Relaxed surfaces of FeCoB (Fmmm)

Miller indices refer to the conventional cell with roughly a = 7.2 Å, b = 7.1 Å, c = 4.2 Å. A slab's termination, or an adsorbate's site, needn't be the most stable one. Unless it was free, the lattice is the bulk crystal's, which may come from another functional.

A (111) slab (8 B, 8 Co and 8 Fe atoms, net moment 30.8 μB), relaxed in r2SCAN:
24
Lattice="4.1084 0 0 1.0547 4.0158 0 0 0 25.9275" pbc="T T F"
Fe 2.058 3.65 7.105
B 1.978 1.548 7.483
Co 4.095 2.098 7.628
Co 3.046 0.217 8.62
B 1.007 0.812 8.96
Fe 2.045 2.688 9.25
Fe 4.063 2.145 10.298
B 4.058 0.007 10.557
Co 2.015 0.539 10.817
Co 2.001 2.687 11.899
B 4.052 3.22 12.159
Fe 4.049 1.07 12.439
Fe 1.948 0.545 13.489
B 3 2.412 13.769
Co 0.942 2.944 14.029
Co 3.982 1.077 15.111
B 1.939 1.608 15.371
Fe 2.989 3.486 15.629
Fe 0.899 2.944 16.678
B 0.881 0.803 16.968
Co 2.951 1.398 17.307
Co 2.957 3.533 18.3
B 4.018 0.067 18.445
Fe 0.885 1.981 18.823

A (311) slab (12 B, 12 Co and 12 Fe atoms, net moment 46.2 μB), relaxed in r2SCAN:
36
Lattice="4.152 0 0 1.0211 6.4608 0 0 0 25.0016" pbc="T T F"
B 0.981 2.526 7.203
Fe 3.081 2.971 7.415
Co 3.094 5.588 7.447
Fe 4.064 0.683 7.594
B 1.975 1.179 7.639
Co 1.02 4.45 7.856
B 4.238 5.845 9.132
Co 1.02 2.436 9.26
Fe 3.112 4.044 9.506
Fe 2.129 6.296 9.514
Co 3.082 1.428 9.822
B 1.033 4.437 10.008
B 2.075 2.918 11.042
Co 4.142 5.896 11.194
Fe 1.042 1.078 11.512
Fe 4.148 3.246 11.528
Co 2.071 4.886 11.835
B 3.117 1.412 11.996
B 1.035 6.356 13.005
Co 2.081 2.881 13.166
Fe 2.089 0.228 13.49
Fe 4.156 4.521 13.473
Co 4.162 1.872 13.808
B 2.077 4.849 13.96
B 3.119 3.33 14.994
Co 1.07 6.339 15.179
Fe 2.023 1.471 15.487
Fe 1.04 3.723 15.496
Co 3.132 5.332 15.742
B 4.066 1.922 15.87
Co 3.132 3.317 17.145
B 1.156 0.127 17.363
Fe 3.219 0.623 17.407
Co 1.058 2.179 17.554
Fe 1.071 4.796 17.586
B 3.171 5.241 17.798

A (131) slab (12 B, 12 Co and 12 Fe atoms, net moment 46.2 μB), relaxed in r2SCAN:
36
Lattice="4.1084 0 0 -0.9442 6.4725 0 0 0 25.0972" pbc="T T F"
B 1.193 3.484 7.219
Fe 0.058 0.124 7.271
Co 3.197 3.931 7.527
Co 2.179 1.684 7.635
B 0.142 2.185 7.808
Fe 1.123 5.442 7.882
B 3.03 0.408 9.108
Fe 1.124 3.481 9.292
Co 1.016 0.836 9.533
Co 3.174 5.124 9.553
Fe 3.137 2.467 9.847
B 1.122 5.49 10.062
B 0.05 3.973 11.071
Fe 3.096 0.494 11.235
Co 1.059 2.154 11.554
Co 2.116 4.315 11.56
Fe 0.054 5.986 11.877
B 3.113 2.501 12.029
B 2.05 0.986 13.068
Fe 0.056 3.974 13.22
Co -0.004 1.333 13.543
Co 2.103 5.644 13.537
Fe 2.067 2.993 13.862
B 0.061 5.986 14.026
B 3.097 4.469 15.036
Fe 2.026 1.02 15.25
Co 1.045 4.835 15.544
Co 0.039 2.651 15.564
Fe 4.039 0.006 15.806
B 2.133 3.079 15.99
Fe 3.096 4.518 17.215
B 0.913 1.302 17.289
Co 2.984 1.803 17.462
Co 1.022 6.028 17.57
Fe 0.996 3.363 17.826
B 3.97 0.003 17.878

A (101) slab (12 B, 12 Co and 12 Fe atoms, net moment 45.2 μB), relaxed in r2SCAN:
36
Lattice="4.1084 0 0 0 7.185 0 0 0 24.2941" pbc="T T F"
Fe 0.961 0 7.13
Co 1.985 2.344 7.734
Co 1.985 4.841 7.734
B 4.023 1.736 7.777
B 4.023 5.449 7.777
Fe 3 0 8.258
Fe 4.073 3.592 8.638
B 3.035 1.8 9.421
B 3.035 5.385 9.421
Co 0.961 1.178 9.522
Co 0.961 6.007 9.522
Fe 1.951 3.592 9.994
Fe 2.998 0 10.658
Co 3.98 2.408 11.238
Co 3.98 4.777 11.238
B 1.939 1.798 11.279
B 1.939 5.387 11.279
Fe 0.9 0 11.872
Fe 1.933 3.592 12.423
B 0.894 1.795 13.015
B 0.894 5.39 13.015
Co 2.961 1.185 13.056
Co 2.961 6 13.056
Fe 3.943 3.592 13.636
Fe 0.881 0 14.3
Co 1.871 2.414 14.772
Co 1.871 4.771 14.772
B 3.906 1.792 14.873
B 3.906 5.393 14.873
Fe 2.868 0 15.656
Fe 3.941 3.592 16.036
B 2.918 1.856 16.517
B 2.918 5.329 16.517
Co 0.848 1.249 16.56
Co 0.848 5.936 16.56
Fe 1.871 3.592 17.164

A (011) slab (12 B, 12 Co and 12 Fe atoms, net moment 45.5 μB), relaxed in r2SCAN:
36
Lattice="4.152 0 0 0 7.084 0 0 0 24.346" pbc="T T F"
Co 0.047 0 7.274
Fe 3.182 2.315 7.648
Fe 3.182 4.769 7.648
B 1.111 1.67 7.775
B 1.111 5.414 7.775
Co 2.141 0 8.314
Co 1.057 3.542 8.632
Fe 4.131 1.179 9.514
B 2.043 1.776 9.462
B 2.043 5.308 9.462
Fe 4.131 5.905 9.514
Co 3.113 3.542 10.02
Co 2.086 0 10.701
B 3.123 1.778 11.292
Fe 1.05 2.387 11.266
Fe 1.05 4.697 11.266
B 3.123 5.306 11.292
Co 0.014 0 11.902
Co 3.117 3.542 12.444
Fe 2.081 1.155 13.08
B 0.007 1.764 13.054
B 0.007 5.32 13.054
Fe 2.081 5.929 13.08
Co 1.045 3.542 13.645
Co 0.018 0 14.326
Fe 3.152 2.363 14.832
Fe 3.152 4.721 14.832
B 1.088 1.766 14.885
B 1.088 5.318 14.885
Co 2.074 0 15.714
Co 0.99 3.542 16.032
B 2.02 1.872 16.571
B 2.02 5.212 16.571
Fe 4.101 1.227 16.698
Fe 4.101 5.857 16.698
Co 3.084 3.542 17.072

A (301) slab (22 B, 22 Co and 22 Fe atoms, net moment 84 μB), relaxed in r2SCAN:
66
Lattice="7.185 0 0 0 7.1795 0 0 0 24.4366" pbc="T T F"
Fe 0 3.06 7.024
Fe 0 0.643 7.108
B 1.716 1.839 7.22
B 5.469 1.839 7.22
Co 1.149 5.483 7.29
Co 6.036 5.483 7.29
B 1.909 0.173 7.762
B 5.276 0.173 7.762
Fe 3.592 1.356 7.963
Co 2.393 3.569 8.083
Co 4.792 3.569 8.083
Fe 3.592 5.988 8.1
Fe 0 4.105 9.109
Co 1.184 1.754 9.206
Co 6.001 1.754 9.206
B 1.811 5.264 9.206
B 5.374 5.264 9.206
Fe 0 6.606 9.153
Fe 3.592 2.277 10.12
Co 2.394 7.114 10.105
Co 4.791 7.114 10.105
B 1.797 3.531 10.157
B 5.388 3.531 10.157
Fe 3.592 4.699 10.178
Fe 0 0.524 11.213
B 1.801 1.708 11.221
B 5.384 1.708 11.221
Fe 0 2.916 11.221
Co 1.202 5.314 11.185
Co 5.983 5.314 11.185
Fe 3.592 1.11 12.235
Co 2.396 3.495 12.218
Co 4.789 3.495 12.218
Fe 3.592 5.88 12.202
B 1.803 7.085 12.218
B 5.382 7.085 12.218
Fe 0 4.074 13.216
B 1.801 5.282 13.215
B 5.384 5.282 13.215
Fe 0 6.466 13.223
Co 1.202 1.675 13.252
Co 5.983 1.675 13.252
Fe 3.592 2.291 14.259
B 1.797 3.459 14.28
B 5.388 3.459 14.28
Fe 3.592 4.713 14.317
Co 2.394 7.055 14.332
Co 4.791 7.055 14.332
B 1.811 1.726 15.231
B 5.374 1.726 15.231
Co 1.184 5.236 15.231
Co 6.001 5.236 15.231
Fe 0 0.383 15.284
Fe 0 2.885 15.328
Fe 3.592 1.002 16.337
Co 2.393 3.421 16.353
Co 4.792 3.421 16.353
Fe 3.592 5.634 16.473
B 1.909 6.817 16.674
B 5.276 6.817 16.674
Co 1.149 1.506 17.147
Co 6.036 1.506 17.147
B 1.716 5.151 17.216
B 5.469 5.151 17.216
Fe 0 6.347 17.329
Fe 0 3.93 17.413

A (001) slab (20 B, 20 Co and 20 Fe atoms, net moment 76.6 μB), relaxed in r2SCAN:
60
Lattice="7.084 0 0 0 7.185 0 0 0 24.5483" pbc="T T F"
B 1.771 1.796 7.398
B 1.771 5.389 7.398
Fe 2.303 0 8.052
Fe 4.735 0 8.068
Fe 1.239 3.592 8.052
Fe 5.891 3.592 8.068
Co 0.022 1.218 8.152
Co 3.52 2.375 8.152
Co 3.52 4.81 8.152
Co 0.022 5.967 8.152
B 5.313 1.796 9.089
B 5.313 5.389 9.089
B 1.771 1.796 9.218
B 1.771 5.389 9.218
Fe 1.17 0 10.202
Fe 5.904 0 10.152
Co 3.555 1.19 10.193
Co 7.071 2.403 10.193
Fe 2.372 3.592 10.202
Fe 4.722 3.592 10.152
Co 7.071 4.782 10.193
Co 3.555 5.995 10.193
B 1.771 1.796 11.221
B 5.313 1.796 11.216
B 1.771 5.389 11.221
B 5.313 5.389 11.216
Fe 2.374 0 12.274
Fe 4.71 0 12.274
Co 0 1.195 12.274
Co 3.542 2.397 12.274
Fe 1.168 3.592 12.274
Fe 5.916 3.592 12.274
Co 3.542 4.788 12.274
Co 0 5.99 12.274
B 1.771 1.796 13.332
B 5.313 1.796 13.327
B 1.771 5.389 13.332
B 5.313 5.389 13.327
Fe 5.914 0 14.346
Fe 4.712 3.592 14.346
Fe 1.18 0 14.396
Co 3.529 1.19 14.356
Co 0.013 2.403 14.356
Fe 2.362 3.592 14.396
Co 0.013 4.782 14.356
Co 3.529 5.995 14.356
B 5.313 1.796 15.33
B 5.313 5.389 15.33
B 1.771 1.796 15.459
B 1.771 5.389 15.459
Co 7.062 1.218 16.396
Co 3.564 2.375 16.396
Co 3.564 4.81 16.396
Co 7.062 5.967 16.396
Fe 2.349 0 16.48
Fe 4.781 0 16.496
Fe 1.193 3.592 16.48
Fe 5.845 3.592 16.496
B 5.313 1.796 17.15
B 5.313 5.389 17.15

A (100) slab (12 B, 12 Co and 12 Fe atoms, net moment 46.5 μB), relaxed in r2SCAN with the first 18 atoms held:
36
Lattice="4.152 0 0 -0.0226 7.2045 0 0 0 24.7659" pbc="T T F"
Fe 3.108 1.801 10.612
Fe 1.021 5.403 10.612
B 2.076 0 11.218
B 1.032 1.801 11.218
B -0.011 3.602 11.218
B 3.097 5.403 11.218
Fe 0 0 11.824
Fe 2.065 3.602 11.824
Co 2.073 1.201 12.989
Co -0.008 2.401 12.989
Co -0.015 4.803 12.989
Co 2.057 6.004 12.989
Fe 0 0 14.154
Fe 2.065 3.602 14.154
B 2.076 0 14.76
B 1.032 1.801 14.76
B -0.011 3.602 14.76
B 3.097 5.403 14.76
Fe 3.784 7.118 7.336
B 1.726 0.402 7.535
B 0.775 1.872 7.74
B 0.162 3.555 7.833
B 3.561 5.089 7.757
Fe 1.468 5.451 8.055
Fe 2.887 2.015 8.213
Co 1.006 0.613 9.494
Co 1.059 3.029 9.519
Co 3.104 4.178 9.497
Co 3.092 6.599 9.464
Fe 1.021 5.403 15.379
Fe 3.107 1.802 15.58
Co 1.036 0.589 16.468
Co 1.028 3.014 16.468
Co 3.099 4.235 16.507
Co 3.096 6.573 16.507
Fe 1.02 5.408 17.635

A (031) slab (20 B, 20 Co and 20 Fe atoms, net moment 76.8 μB), relaxed in r2SCAN:
60
Lattice="7.084 0 0 0 7.2045 0 0 0 23.4826" pbc="T T F"
Co 0 1.293 7.14
B 1.648 0.055 7.165
B 5.436 0.055 7.165
Fe 1.191 3.75 7.158
Fe 5.893 3.75 7.158
Co 0 6.063 7.187
B 1.885 5.632 7.842
B 5.199 5.632 7.842
Co 3.542 6.789 7.988
Fe 2.338 1.795 8.065
Fe 4.746 1.795 8.065
Co 3.542 4.282 8.101
Fe 1.157 0.015 9.217
Fe 5.927 0.015 9.217
Co 0 2.398 9.17
B 1.781 3.518 9.198
B 5.303 3.518 9.198
Co 0 4.796 9.165
Fe 2.379 5.396 10.12
Fe 4.705 5.396 10.12
Co 3.542 0.59 10.185
B 1.777 1.827 10.189
B 5.307 1.827 10.189
Co 3.542 2.999 10.16
Fe 1.165 3.608 11.228
Fe 5.919 3.608 11.228
Co 0 5.995 11.233
Co 0 1.196 11.252
B 1.772 7.163 11.267
B 5.312 7.163 11.267
Co 3.542 4.191 12.231
B 1.77 5.429 12.216
B 5.314 5.429 12.216
Co 3.542 6.597 12.25
Fe 2.377 1.779 12.255
Fe 4.707 1.779 12.255
Co 0 2.388 13.323
B 1.765 3.56 13.294
B 5.319 3.56 13.294
Co 0 4.797 13.298
Fe 1.163 7.196 13.362
Fe 5.921 7.196 13.362
Co 3.542 0.591 14.318
B 1.761 1.869 14.285
B 5.323 1.869 14.285
Co 3.542 2.989 14.313
Fe 2.385 5.372 14.266
Fe 4.699 5.372 14.266
Co 0 1.105 15.381
Fe 1.204 3.592 15.417
Fe 5.88 3.592 15.417
Co 0 5.803 15.494
B 1.657 6.96 15.641
B 5.427 6.96 15.641
Fe 2.351 1.637 16.324
Fe 4.733 1.637 16.324
Co 3.542 4.094 16.343
B 1.894 5.333 16.317
B 5.19 5.333 16.317
Co 3.542 6.529 16.295

A (210) slab (14 B, 14 Co and 14 Fe atoms, net moment 53.2 μB), relaxed in r2SCAN:
42
Lattice="4.1633 0 0 -2.0817 8.0106 0 0 0 24.2006" pbc="T T F"
Fe 2.082 7.567 7.061
Co 0 2.206 7.191
Fe 2.082 3.686 7.549
B -1.214 5.641 7.45
B 1.214 5.641 7.45
Co 2.082 1.118 7.65
Co 0 6.914 8.518
Fe 0 4.335 8.559
B 1.042 2.428 8.962
B 3.121 2.428 8.962
Fe 0 0.504 9.155
Co 2.082 5.879 9.308
Fe 2.082 1.05 10.264
Co 2.082 3.714 10.252
B -1.002 7.19 10.496
B 1.002 7.19 10.496
Co 0 2.642 10.766
Fe 0 5.3 10.752
Co 0 0.494 11.838
Fe 2.082 5.845 11.862
B -1.027 3.96 12.1
B 1.027 3.96 12.1
Fe 2.082 2.076 12.339
Co 0 7.427 12.363
Fe 0 2.621 13.449
Co 0 5.279 13.435
B 1.002 0.73 13.705
B 3.161 0.73 13.705
Co 2.082 4.207 13.948
Fe 2.082 6.87 13.936
Co 2.082 2.041 14.893
Fe 0 7.417 15.046
B -1.042 5.492 15.239
B 1.042 5.492 15.239
Fe 0 3.585 15.641
Co 0 1.007 15.683
Co 2.082 6.803 16.551
Fe 2.082 4.235 16.652
B 1.214 2.279 16.75
B 2.949 2.279 16.75
Co 0 5.715 17.01
Fe 2.082 0.354 17.14
